Relaxed structures from a DFT study of Zn on Al's site next to a vacancy of N in AlN (P63mc)

They can include metastable forms and reference structures, such as a clean host or a free molecule. Learned potentials proposed many of the starting structures, and made any amorphous part.

A periodic cell (Al149N149Zn, charge +2), relaxed in r2SCAN:
299
Lattice="15.5355 0 0 -7.7677 13.4541 0 0 0 14.9367" pbc="T T T"
Al 0 1.79 -0.001
Al 6.21 1.808 0.001
Al 9.321 1.793 0
Al 12.429 1.784 0
Al -1.529 4.432 0.001
Al 10.841 4.43 0.001
Al 1.561 4.483 0
Al 4.659 4.485 -0.001
Al 7.753 4.48 0.001
Al 0.011 7.168 0.023
Al 3.112 7.169 0
Al 9.291 7.172 0.014
Al 1.611 9.87 0.001
Al 4.664 9.867 -0.001
Al -3.119 12.584 0.014
Al 0.03 12.612 0.001
Al 3.116 12.561 0
Al -3.122 6.787 0.141
Zn -4.926 10.019 0.115
Al -1.225 10.073 0.141
N -0.002 1.795 1.897
N 3.106 1.795 1.897
N 6.215 1.794 1.9
N 9.321 1.793 1.897
N 12.427 1.796 1.897
N -1.556 4.494 1.897
N 1.551 4.486 1.898
N 4.659 4.485 1.898
N 7.767 4.482 1.9
N 10.876 4.493 1.897
N -3.103 7.175 1.915
N -0.003 7.177 1.913
N 3.104 7.176 1.898
N 6.213 7.175 1.897
N 9.321 7.172 1.912
N -1.552 9.862 1.915
N 1.544 9.863 1.897
N 4.658 9.867 1.897
N 7.775 9.86 1.899
N -6.206 12.553 1.899
N -3.105 12.558 1.912
N -0.008 12.551 1.897
N 3.105 12.556 1.897
N 6.216 12.556 1.896
N -4.643 9.855 2.03
Al 1.554 0.897 2.489
Al 4.658 0.908 2.493
Al 7.766 0.905 2.495
Al 10.875 0.896 2.491
Al 13.982 0.894 2.489
Al 0.006 3.582 2.494
Al 3.108 3.587 2.489
Al 6.211 3.589 2.492
Al 9.313 3.584 2.495
Al 12.427 3.581 2.496
Al -1.525 6.265 2.538
Al 1.566 6.271 2.498
Al 4.661 6.277 2.489
Al 7.756 6.274 2.493
Al 10.84 6.27 2.536
Al -3.111 8.971 2.536
Al 0.026 8.951 2.538
Al 3.115 8.966 2.494
Al 6.214 8.968 2.489
Al 9.313 8.961 2.527
Al -4.658 11.671 2.527
Al -1.564 11.694 2.536
Al 1.558 11.664 2.496
Al 4.663 11.66 2.489
Al 7.77 11.658 2.486
N 1.552 0.899 4.386
N 4.661 0.899 4.39
N 7.767 0.895 4.389
N 10.874 0.897 4.388
N 13.98 0.898 4.386
N -0.003 3.59 4.389
N 3.105 3.589 4.387
N 6.213 3.588 4.389
N 9.322 3.588 4.389
N 12.428 3.588 4.389
N -1.557 6.279 4.417
N 1.551 6.279 4.392
N 4.658 6.279 4.387
N 7.766 6.276 4.39
N 10.881 6.281 4.416
N -3.091 8.96 4.425
N -0.003 8.971 4.417
N 3.103 8.97 4.389
N 6.211 8.969 4.386
N 9.318 8.965 4.423
N -4.659 11.665 4.423
N -1.554 11.653 4.416
N 1.552 11.66 4.389
N 4.659 11.66 4.386
N 7.767 11.66 4.386
Al -0.002 1.792 4.978
Al 3.104 1.797 4.978
Al 6.213 1.797 4.981
Al 9.322 1.793 4.98
Al 12.428 1.79 4.98
Al -1.554 4.472 4.991
Al 1.555 4.482 4.982
Al 4.659 4.485 4.978
Al 7.764 4.483 4.981
Al 10.874 4.474 4.989
Al -3.106 7.174 5.024
Al 0.009 7.17 5
Al 3.11 7.175 4.982
Al 6.21 7.176 4.978
Al 9.308 7.171 4.995
Al -4.66 9.865 4.996
Al -1.552 9.865 5.024
Al 1.564 9.872 4.991
Al 4.66 9.868 4.978
Al 7.757 9.871 4.983
Al -6.224 12.563 4.983
Al -3.11 12.57 4.995
Al 0.009 12.562 4.989
Al 3.11 12.559 4.98
Al 6.212 12.558 4.976
N -0.004 1.795 6.876
N 3.105 1.796 6.876
N 6.215 1.795 6.878
N 9.321 1.793 6.878
N 12.427 1.794 6.879
N -1.556 4.48 6.884
N 1.551 4.485 6.88
N 4.658 4.485 6.877
N 7.766 4.483 6.878
N 10.874 4.478 6.882
N -3.108 7.182 6.934
N 0.003 7.173 6.891
N 3.106 7.177 6.88
N 6.211 7.176 6.876
N 9.315 7.169 6.886
N -4.654 9.862 6.918
N -1.56 9.863 6.934
N 1.556 9.87 6.884
N 4.657 9.868 6.876
N 7.759 9.87 6.878
N -6.223 12.562 6.878
N -3.105 12.565 6.886
N 0.005 12.56 6.882
N 3.106 12.558 6.879
N 6.21 12.559 6.875
Al 1.55 0.903 7.465
Al 4.659 0.91 7.468
Al 7.768 0.904 7.468
Al 10.874 0.896 7.468
Al 13.98 0.896 7.466
Al 0.003 3.583 7.47
Al 3.107 3.588 7.467
Al 6.211 3.589 7.466
Al 9.315 3.583 7.468
Al 12.427 3.58 7.473
Al -1.54 6.264 7.47
Al 1.562 6.273 7.473
Al 4.66 6.277 7.467
Al 7.755 6.273 7.468
Al 10.857 6.264 7.465
Al -3.112 8.972 7.514
Al 0.019 8.964 7.47
Al 3.112 8.969 7.47
Al 6.206 8.968 7.465
Al 9.3 8.964 7.454
Al -4.668 11.68 7.454
Al -1.55 11.683 7.465
Al 1.558 11.664 7.473
Al 4.66 11.661 7.466
Al 7.76 11.664 7.465
N 1.551 0.907 9.363
N 4.658 0.907 9.365
N 7.767 0.904 9.368
N 10.873 0.897 9.368
N 13.98 0.898 9.367
N 0.002 3.586 9.37
N 3.106 3.59 9.367
N 6.21 3.589 9.365
N 9.314 3.584 9.368
N 12.427 3.587 9.374
N -1.537 6.262 9.368
N 1.556 6.277 9.372
N 4.658 6.278 9.367
N 7.758 6.275 9.365
N 10.855 6.26 9.362
N 0.022 8.963 9.368
N 3.11 8.967 9.37
N 6.204 8.966 9.363
N 9.292 8.962 9.351
N -4.669 11.688 9.351
N -1.547 11.686 9.362
N 1.553 11.661 9.374
N 4.659 11.661 9.367
N 7.763 11.662 9.363
N -3.111 8.971 9.529
Al -3.112 7.08 9.9
Al 9.302 7.168 9.947
Al -4.758 9.922 9.897
Al -1.473 9.917 9.9
Al 7.741 9.871 9.95
Al -6.232 12.577 9.95
Al -3.111 12.577 9.947
Al -0.002 1.792 9.955
Al 3.104 1.8 9.956
Al 6.211 1.801 9.955
Al 9.321 1.793 9.954
Al 12.428 1.788 9.957
Al -1.547 4.463 9.959
Al 1.557 4.481 9.957
Al 4.659 4.485 9.955
Al 7.76 4.483 9.955
Al 10.863 4.464 9.957
Al 0.013 7.167 9.957
Al 3.111 7.173 9.957
Al 6.207 7.174 9.956
Al 1.575 9.87 9.959
Al 4.66 9.868 9.955
Al 0.012 12.577 9.957
Al 3.111 12.56 9.957
Al 6.21 12.559 9.956
Al -3.124 8.979 11.743
N -3.113 7.153 11.836
N 9.32 7.17 11.842
N -4.699 9.888 11.819
N -1.537 9.882 11.836
N 7.758 9.869 11.844
N -6.222 12.563 11.844
N -3.104 12.56 11.842
N -0.004 1.795 11.854
N 3.105 1.795 11.856
N 6.212 1.796 11.854
N 9.322 1.793 11.854
N 12.427 1.794 11.859
N -1.556 4.487 11.863
N 1.551 4.487 11.858
N 4.658 4.486 11.855
N 7.764 4.484 11.854
N 10.872 4.483 11.86
N -0.007 7.179 11.863
N 3.103 7.175 11.858
N 6.212 7.176 11.856
N 1.55 9.866 11.863
N 4.657 9.868 11.854
N -0.001 12.56 11.86
N 3.105 12.557 11.859
N 6.211 12.558 11.856
Al 1.551 0.901 12.442
Al 4.659 0.904 12.445
Al 7.765 0.908 12.437
Al 10.874 0.897 12.443
Al 13.982 0.895 12.444
Al 0.005 3.583 12.439
Al 3.108 3.588 12.444
Al 6.209 3.59 12.444
Al 9.31 3.584 12.437
Al 12.425 3.582 12.441
Al -1.549 6.275 12.428
Al 1.558 6.275 12.446
Al 4.66 6.276 12.444
Al 7.76 6.275 12.445
Al 10.854 6.274 12.426
Al 0.005 8.967 12.428
Al 3.114 8.966 12.439
Al 6.209 8.969 12.442
Al 9.299 8.961 12.437
Al -4.665 11.683 12.437
Al -1.56 11.68 12.426
Al 1.556 11.665 12.441
Al 4.662 11.66 12.444
Al 7.766 11.661 12.44
N 1.549 0.914 14.342
N 4.67 0.909 14.347
N 7.767 0.914 14.34
N 10.872 0.898 14.346
N 13.981 0.898 14.345
N 0.009 3.586 14.341
N 3.107 3.592 14.344
N 6.209 3.59 14.344
N 9.305 3.579 14.34
N -1.55 6.278 14.342
N 1.544 6.284 14.35
N 4.656 6.276 14.344
N 7.761 6.263 14.347
N 10.856 6.262 14.338
N 9.237 8.902 14.3
N 0.001 8.966 14.342
N 3.113 8.962 14.341
N 6.197 8.964 14.342
N -1.549 11.684 14.338
N 4.659 11.659 14.345
N 7.773 11.657 14.345
N -4.645 11.766 14.3
N 12.426 3.593 14.351
N 1.547 11.659 14.351
Al 3.108 1.8 14.933
Al 6.209 7.171 14.933
Al 7.741 9.857 14.93
Al -6.22 12.584 14.93
Al 6.216 12.555 14.933

A periodic cell (Al149N149Zn, charge +1, net moment 1 μB), relaxed in r2SCAN:
299
Lattice="15.5355 0 0 -7.7677 13.4541 0 0 0 14.9367" pbc="T T T"
Al -0.002 1.794 0.001
Al 6.213 1.802 0.002
Al 9.321 1.793 0.001
Al 12.428 1.789 0.001
Al -1.548 4.462 0.005
Al 1.556 4.483 0.001
Al 4.66 4.485 0
Al 7.76 4.48 0.002
Al 10.864 4.463 0.004
Al 0.008 7.171 0.013
Al 3.109 7.173 0.001
Al 9.299 7.175 0.009
Al 1.575 9.872 0.005
Al 4.659 9.867 0.001
Al -3.118 12.576 0.009
Al 0.012 12.577 0.004
Al 3.111 12.559 0.001
Al 6.216 12.555 -0.001
Al -3.113 7.021 0.062
Zn -4.793 9.942 0.068
Al -1.423 9.948 0.062
N -0.002 1.795 1.9
N 3.107 1.794 1.899
N 6.215 1.795 1.902
N 9.321 1.793 1.9
N 12.427 1.795 1.9
N -1.555 4.489 1.901
N 1.551 4.486 1.9
N 4.659 4.485 1.9
N 7.767 4.483 1.902
N 10.875 4.49 1.901
N -3.104 7.178 1.906
N -0.002 7.176 1.906
N 3.105 7.176 1.9
N 6.213 7.175 1.899
N 9.321 7.172 1.907
N -1.554 9.861 1.906
N 1.548 9.864 1.901
N 4.658 9.866 1.9
N 7.772 9.862 1.901
N -6.209 12.555 1.901
N -3.105 12.559 1.907
N -0.005 12.554 1.901
N 3.105 12.557 1.9
N 6.215 12.556 1.899
N -4.646 9.857 2.027
Al 1.553 0.896 2.489
Al 4.659 0.903 2.492
Al 7.766 0.901 2.493
Al 10.875 0.896 2.491
Al 13.982 0.895 2.49
Al 0.003 3.584 2.493
Al 3.107 3.587 2.49
Al 6.212 3.588 2.492
Al 9.317 3.586 2.493
Al 12.427 3.585 2.494
Al -1.539 6.27 2.513
Al 1.56 6.274 2.495
Al 4.661 6.278 2.49
Al 7.762 6.276 2.492
Al 10.857 6.275 2.511
Al -3.11 8.97 2.526
Al 0.014 8.96 2.513
Al 3.111 8.968 2.493
Al 6.214 8.969 2.489
Al 9.318 8.964 2.513
Al -4.658 11.665 2.513
Al -1.56 11.677 2.511
Al 1.555 11.662 2.494
Al 4.662 11.66 2.49
Al 7.771 11.658 2.488
N 1.552 0.899 4.388
N 4.661 0.899 4.391
N 7.767 0.896 4.39
N 10.874 0.897 4.39
N 13.98 0.897 4.388
N -0.002 3.589 4.39
N 3.105 3.589 4.389
N 6.213 3.588 4.39
N 9.321 3.588 4.39
N 12.428 3.588 4.391
N -1.555 6.278 4.403
N 1.552 6.279 4.392
N 4.658 6.279 4.389
N 7.766 6.276 4.391
N 10.879 6.28 4.402
N -3.092 8.96 4.419
N -0.001 8.97 4.403
N 3.104 8.969 4.39
N 6.211 8.969 4.388
N 9.314 8.964 4.414
N -4.66 11.668 4.414
N -1.554 11.655 4.402
N 1.553 11.66 4.391
N 4.659 11.66 4.388
N 7.767 11.66 4.389
Al -0.002 1.793 4.978
Al 3.105 1.795 4.978
Al 6.214 1.796 4.98
Al 9.321 1.793 4.981
Al 12.428 1.791 4.98
Al -1.554 4.478 4.986
Al 1.554 4.483 4.981
Al 4.659 4.485 4.979
Al 7.765 4.483 4.98
Al 10.874 4.479 4.984
Al -3.106 7.173 5.005
Al 0.004 7.173 4.99
Al 3.108 7.175 4.981
Al 6.211 7.176 4.978
Al 9.314 7.172 4.989
Al -4.661 9.866 4.98
Al -1.551 9.866 5.005
Al 1.559 9.869 4.986
Al 4.66 9.867 4.978
Al 7.761 9.868 4.982
Al -6.22 12.562 4.982
Al -3.109 12.564 4.989
Al 0.004 12.56 4.984
Al 3.108 12.558 4.98
Al 6.213 12.557 4.977
N -0.003 1.795 6.878
N 3.105 1.795 6.878
N 6.214 1.795 6.879
N 9.321 1.794 6.88
N 12.427 1.794 6.88
N -1.555 4.483 6.883
N 1.552 4.485 6.881
N 4.659 4.485 6.879
N 7.766 4.483 6.879
N 10.874 4.481 6.881
N -3.108 7.176 6.908
N 0 7.175 6.887
N 3.106 7.176 6.881
N 6.211 7.175 6.878
N 9.318 7.17 6.885
N -4.658 9.864 6.894
N -1.554 9.866 6.908
N 1.554 9.868 6.883
N 4.658 9.867 6.878
N 7.761 9.869 6.88
N -6.22 12.561 6.88
N -3.105 12.562 6.885
N 0.002 12.559 6.881
N 3.106 12.558 6.88
N 6.21 12.559 6.877
Al 1.551 0.901 7.466
Al 4.659 0.904 7.468
Al 7.767 0.9 7.469
Al 10.874 0.897 7.469
Al 13.98 0.896 7.467
Al 0.001 3.585 7.469
Al 3.107 3.588 7.468
Al 6.212 3.589 7.468
Al 9.317 3.585 7.469
Al 12.427 3.584 7.471
Al -1.547 6.271 7.47
Al 1.558 6.276 7.471
Al 4.66 6.278 7.468
Al 7.76 6.275 7.468
Al 10.865 6.27 7.467
Al -3.111 8.971 7.484
Al 0.009 8.967 7.47
Al 3.109 8.969 7.469
Al 6.209 8.969 7.466
Al 9.31 8.968 7.457
Al -4.665 11.67 7.457
Al -1.551 11.672 7.467
Al 1.556 11.663 7.471
Al 4.66 11.661 7.467
Al 7.762 11.663 7.466
N 1.551 0.903 9.365
N 4.659 0.903 9.366
N 7.767 0.9 9.369
N 10.873 0.897 9.369
N 13.98 0.898 9.368
N 0 3.588 9.37
N 3.106 3.589 9.368
N 6.212 3.589 9.367
N 9.318 3.586 9.369
N 12.427 3.587 9.372
N -1.548 6.272 9.372
N 1.554 6.278 9.371
N 4.658 6.278 9.368
N 7.761 6.276 9.366
N 10.867 6.27 9.367
N -3.11 8.971 9.427
N 0.008 8.967 9.372
N 3.106 8.969 9.37
N 6.207 8.967 9.365
N 9.308 8.967 9.358
N -4.665 11.672 9.358
N -1.551 11.671 9.367
N 1.552 11.661 9.372
N 4.658 11.661 9.368
N 7.763 11.662 9.363
Al -3.111 7.138 9.919
Al 9.31 7.172 9.948
Al -4.703 9.89 9.917
Al -1.524 9.888 9.919
Al -3.11 12.568 9.948
Al -0.002 1.793 9.957
Al 3.104 1.797 9.957
Al 6.212 1.798 9.956
Al 9.32 1.794 9.957
Al 12.427 1.791 9.958
Al -1.552 4.474 9.958
Al 1.555 4.483 9.958
Al 4.659 4.485 9.957
Al 7.763 4.484 9.956
Al 10.869 4.475 9.958
Al 0.006 7.171 9.957
Al 3.109 7.175 9.958
Al 6.21 7.175 9.957
Al 1.563 9.869 9.958
Al 4.66 9.868 9.957
Al 7.754 9.87 9.95
Al -6.225 12.567 9.95
Al 0.005 12.566 9.958
Al 3.109 12.559 9.958
Al 6.211 12.558 9.957
N 9.319 7.17 11.843
N -4.686 9.88 11.84
N 7.759 9.87 11.844
N -6.222 12.562 11.844
N -3.104 12.561 11.843
N -0.004 1.796 11.856
N 3.105 1.794 11.858
N 6.214 1.795 11.856
N 9.321 1.794 11.858
N 12.427 1.795 11.859
N -1.556 4.487 11.861
N 1.551 4.486 11.859
N 4.659 4.485 11.857
N 7.766 4.484 11.856
N 10.873 4.485 11.86
N -3.111 7.161 11.853
N -0.004 7.177 11.861
N 3.104 7.176 11.859
N 6.212 7.176 11.858
N -1.544 9.876 11.853
N 1.55 9.867 11.861
N 4.656 9.868 11.856
N -0.001 12.558 11.86
N 3.105 12.557 11.859
N 6.211 12.558 11.857
Al -3.121 8.977 12.084
Al 1.55 0.899 12.446
Al 4.659 0.902 12.447
Al 7.766 0.903 12.444
Al 10.874 0.897 12.446
Al 13.981 0.896 12.447
Al 0.002 3.585 12.445
Al 3.107 3.588 12.447
Al 6.211 3.589 12.446
Al 9.315 3.585 12.444
Al 12.426 3.584 12.446
Al -1.545 6.272 12.439
Al 1.557 6.276 12.447
Al 4.66 6.278 12.447
Al 7.762 6.276 12.447
Al 10.854 6.273 12.437
Al 0.01 8.964 12.439
Al 3.11 8.969 12.445
Al 6.21 8.971 12.446
Al 9.297 8.96 12.445
Al -4.666 11.685 12.445
Al -1.559 11.681 12.437
Al 1.555 11.664 12.446
Al 4.66 11.661 12.447
Al 7.766 11.661 12.443
N 1.547 0.91 14.345
N 4.67 0.909 14.347
N 7.766 0.9 14.346
N 10.873 0.898 14.347
N 13.98 0.898 14.347
N -0.001 3.592 14.346
N 3.106 3.591 14.346
N 6.212 3.588 14.346
N 9.317 3.586 14.346
N 12.426 3.591 14.35
N -1.554 6.283 14.344
N 1.547 6.282 14.349
N 4.657 6.278 14.347
N 7.761 6.264 14.347
N 10.871 6.281 14.342
N 9.243 8.909 14.304
N -0.005 8.967 14.344
N 3.103 8.967 14.346
N 6.199 8.968 14.345
N -1.558 11.662 14.342
N 1.549 11.66 14.35
N 4.658 11.66 14.347
N 7.77 11.658 14.345
N -4.648 11.758 14.304
Al 3.107 1.796 14.934
Al 6.212 7.174 14.934
Al 7.756 9.86 14.933
Al -6.215 12.57 14.933

A periodic cell (Al149N149Zn), relaxed in r2SCAN:
299
Lattice="15.5355 0 0 -7.7677 13.4541 0 0 0 14.9367" pbc="T T T"
Al -0.001 1.793 0.001
Al 6.215 1.798 0.003
Al 9.322 1.793 0.002
Al 12.429 1.792 0.002
Al -1.557 4.483 0.004
Al 1.553 4.484 0.002
Al 4.66 4.485 0
Al 7.764 4.482 0.003
Al 10.873 4.483 0.003
Al -3.118 7.161 0.01
Al 0 7.175 0.007
Al 3.107 7.176 0.002
Al 9.308 7.18 0.002
Al -1.547 9.883 0.01
Al 1.553 9.87 0.004
Al 4.661 9.867 0.001
Al -3.118 12.566 0.002
Al 0.001 12.559 0.003
Al 3.108 12.557 0.002
Al 6.22 12.553 -0.001
N -0.001 1.795 1.901
N 3.107 1.794 1.9
N 6.216 1.795 1.903
N 9.322 1.793 1.901
N 12.428 1.795 1.901
N -1.555 4.488 1.901
N 1.552 4.486 1.902
N 4.66 4.485 1.901
N 7.767 4.482 1.903
N 10.876 4.488 1.901
N -3.104 7.182 1.895
N 0 7.175 1.903
N 3.105 7.176 1.902
N 6.214 7.175 1.9
N 9.32 7.17 1.903
N -1.558 9.859 1.895
N 1.55 9.865 1.901
N 4.659 9.866 1.901
N 7.771 9.864 1.901
N -6.211 12.555 1.901
N -3.104 12.561 1.903
N -0.002 12.554 1.901
N 3.106 12.557 1.901
N 6.215 12.556 1.9
N -4.642 9.855 2.004
Al 1.554 0.892 2.486
Al 4.66 0.897 2.49
Al 7.767 0.897 2.491
Al 10.875 0.896 2.491
Al 13.983 0.895 2.489
Al 0 3.586 2.491
Al 3.107 3.586 2.489
Al 6.213 3.588 2.491
Al 9.32 3.588 2.491
Al 12.428 3.587 2.492
Al -1.55 6.278 2.495
Al 1.556 6.277 2.493
Al 4.661 6.279 2.489
Al 7.767 6.278 2.49
Al 10.868 6.282 2.493
Al -3.111 8.971 2.516
Al 0.002 8.966 2.495
Al 3.108 8.969 2.491
Al 6.218 8.97 2.486
Al 9.331 8.97 2.489
Al -4.657 11.651 2.489
Al -1.56 11.664 2.493
Al 1.553 11.661 2.492
Al 4.663 11.66 2.489
Al 7.774 11.657 2.486
N 1.552 0.899 4.388
N 4.662 0.899 4.391
N 7.768 0.896 4.391
N 10.875 0.897 4.391
N 13.981 0.897 4.39
N -0.001 3.589 4.391
N 3.106 3.589 4.39
N 6.213 3.588 4.391
N 9.322 3.588 4.391
N 12.428 3.588 4.392
N -1.554 6.277 4.393
N 1.552 6.279 4.393
N 4.659 6.279 4.39
N 7.767 6.276 4.391
N 10.878 6.28 4.392
N -3.091 8.96 4.414
N 0.001 8.97 4.393
N 3.105 8.969 4.391
N 6.211 8.969 4.388
N 9.314 8.964 4.4
N -4.659 11.669 4.4
N -1.553 11.656 4.392
N 1.553 11.66 4.392
N 4.66 11.66 4.39
N 7.767 11.66 4.389
Al 0 1.793 4.978
Al 3.106 1.794 4.977
Al 6.214 1.794 4.979
Al 9.321 1.794 4.98
Al 12.429 1.793 4.98
Al -1.554 4.483 4.982
Al 1.553 4.484 4.98
Al 4.66 4.485 4.979
Al 7.767 4.484 4.979
Al 10.875 4.485 4.981
Al -3.105 7.172 4.992
Al 0 7.175 4.984
Al 3.107 7.176 4.98
Al 6.214 7.176 4.977
Al 9.319 7.175 4.981
Al -4.661 9.866 4.964
Al -1.55 9.866 4.992
Al 1.555 9.867 4.982
Al 4.661 9.866 4.978
Al 7.766 9.865 4.977
Al -6.214 12.558 4.977
Al -3.108 12.559 4.981
Al 0 12.557 4.981
Al 3.108 12.557 4.98
Al 6.215 12.556 4.977
N -0.002 1.795 6.879
N 3.106 1.795 6.878
N 6.215 1.795 6.879
N 9.321 1.794 6.88
N 12.427 1.794 6.88
N -1.554 4.485 6.883
N 1.552 4.485 6.881
N 4.659 4.485 6.88
N 7.767 4.484 6.879
N 10.874 4.484 6.881
N -3.107 7.172 6.891
N -0.002 7.176 6.885
N 3.106 7.176 6.881
N 6.212 7.175 6.878
N 9.321 7.172 6.882
N -4.66 9.866 6.876
N -1.551 9.867 6.891
N 1.552 9.866 6.883
N 4.658 9.867 6.879
N 7.764 9.867 6.878
N -6.217 12.559 6.878
N -3.104 12.559 6.882
N 0 12.557 6.881
N 3.106 12.557 6.88
N 6.212 12.558 6.877
Al 1.552 0.898 7.467
Al 4.66 0.899 7.467
Al 7.767 0.898 7.469
Al 10.874 0.897 7.469
Al 13.981 0.897 7.468
Al 0 3.587 7.47
Al 3.107 3.588 7.469
Al 6.213 3.588 7.468
Al 9.32 3.587 7.469
Al 12.427 3.587 7.47
Al -1.554 6.277 7.475
Al 1.554 6.278 7.47
Al 4.66 6.279 7.469
Al 7.765 6.278 7.467
Al 10.872 6.276 7.471
Al -3.11 8.971 7.467
Al 0.001 8.97 7.475
Al 3.107 8.97 7.47
Al 6.213 8.969 7.467
Al 9.32 8.97 7.46
Al -4.663 11.661 7.46
Al -1.553 11.663 7.471
Al 1.554 11.661 7.47
Al 4.661 11.66 7.468
Al 7.766 11.661 7.465
N 1.552 0.9 9.366
N 4.659 0.9 9.366
N 7.767 0.897 9.369
N 10.874 0.897 9.37
N 13.981 0.898 9.369
N -0.002 3.589 9.371
N 3.106 3.589 9.369
N 6.213 3.588 9.368
N 9.32 3.588 9.369
N 12.427 3.588 9.371
N -1.555 6.28 9.378
N 1.552 6.279 9.371
N 4.659 6.279 9.369
N 7.764 6.278 9.366
N 10.875 6.278 9.372
N -3.109 8.97 9.376
N -0.002 8.97 9.378
N 3.105 8.97 9.371
N 6.211 8.968 9.366
N 9.319 8.969 9.362
N -4.662 11.662 9.362
N -1.553 11.66 9.372
N 1.552 11.661 9.371
N 4.659 11.66 9.369
N 7.765 11.662 9.363
Al -4.67 9.871 9.947
Al -0.001 1.793 9.959
Al 3.105 1.794 9.958
Al 6.212 1.795 9.958
Al 9.32 1.794 9.959
Al 12.428 1.793 9.959
Al -1.555 4.483 9.961
Al 1.553 4.484 9.959
Al 4.66 4.485 9.959
Al 7.765 4.485 9.958
Al 10.873 4.483 9.959
Al -3.111 7.175 9.952
Al 0.001 7.175 9.961
Al 3.107 7.176 9.959
Al 6.213 7.176 9.958
Al 9.316 7.176 9.952
Al -1.556 9.869 9.952
Al 1.554 9.868 9.961
Al 4.661 9.867 9.959
Al 7.764 9.868 9.953
Al -6.218 12.559 9.953
Al -3.11 12.561 9.952
Al 0 12.559 9.959
Al 3.107 12.557 9.959
Al 6.214 12.557 9.958
N 9.319 7.17 11.845
N 7.763 9.869 11.846
N -6.219 12.56 11.846
N -3.104 12.562 11.845
N -0.002 1.796 11.859
N 3.105 1.794 11.858
N 6.214 1.795 11.857
N 9.321 1.794 11.859
N 12.427 1.795 11.86
N -1.557 4.489 11.862
N 1.551 4.486 11.86
N 4.659 4.485 11.859
N 7.766 4.484 11.857
N 10.874 4.486 11.86
N -3.111 7.182 11.872
N -0.003 7.177 11.862
N 3.105 7.176 11.86
N 6.213 7.176 11.858
N -4.667 9.87 11.855
N -1.562 9.866 11.872
N 1.548 9.866 11.862
N 4.657 9.867 11.859
N -0.001 12.556 11.86
N 3.105 12.557 11.86
N 6.212 12.558 11.858
Al 4.66 0.898 12.449
Al 7.766 0.899 12.447
Al 10.874 0.897 12.448
Al 13.982 0.896 12.449
Al -0.001 3.587 12.449
Al 3.106 3.587 12.449
Al 6.213 3.588 12.448
Al 9.318 3.588 12.447
Al 12.426 3.587 12.449
Al -1.552 6.279 12.448
Al 1.554 6.278 12.449
Al 4.661 6.279 12.449
Al 7.766 6.278 12.449
Al 10.86 6.278 12.445
Al -3.124 8.979 12.391
Al 0 8.967 12.448
Al 3.107 8.97 12.449
Al -1.561 11.672 12.445
Al 1.553 11.662 12.449
Al 4.661 11.66 12.449
Al 7.77 11.659 12.447
Al 1.552 0.894 12.45
Al 6.216 8.972 12.45
Al 9.309 8.964 12.455
Al -4.663 11.674 12.455
N 1.549 0.902 14.349
N 4.67 0.909 14.348
N 7.767 0.896 14.348
N 10.874 0.897 14.348
N 13.98 0.897 14.348
N -0.005 3.594 14.349
N 3.105 3.59 14.348
N 6.213 3.588 14.348
N 9.322 3.588 14.348
N 12.427 3.59 14.349
N -1.561 6.292 14.349
N 1.548 6.281 14.349
N 4.657 6.279 14.348
N 7.761 6.264 14.348
N 10.875 6.285 14.345
N 9.265 8.917 14.313
N -0.016 8.969 14.349
N 3.099 8.97 14.349
N 6.207 8.971 14.349
N -4.643 11.735 14.313
N -1.56 11.656 14.345
N 1.551 11.66 14.349
N 4.659 11.661 14.348
N 7.77 11.658 14.345
Al 3.107 1.792 14.935
Al 6.216 7.177 14.935
Zn -4.571 9.814 14.917
Al 7.784 9.86 14.934
Al -6.2 12.546 14.934
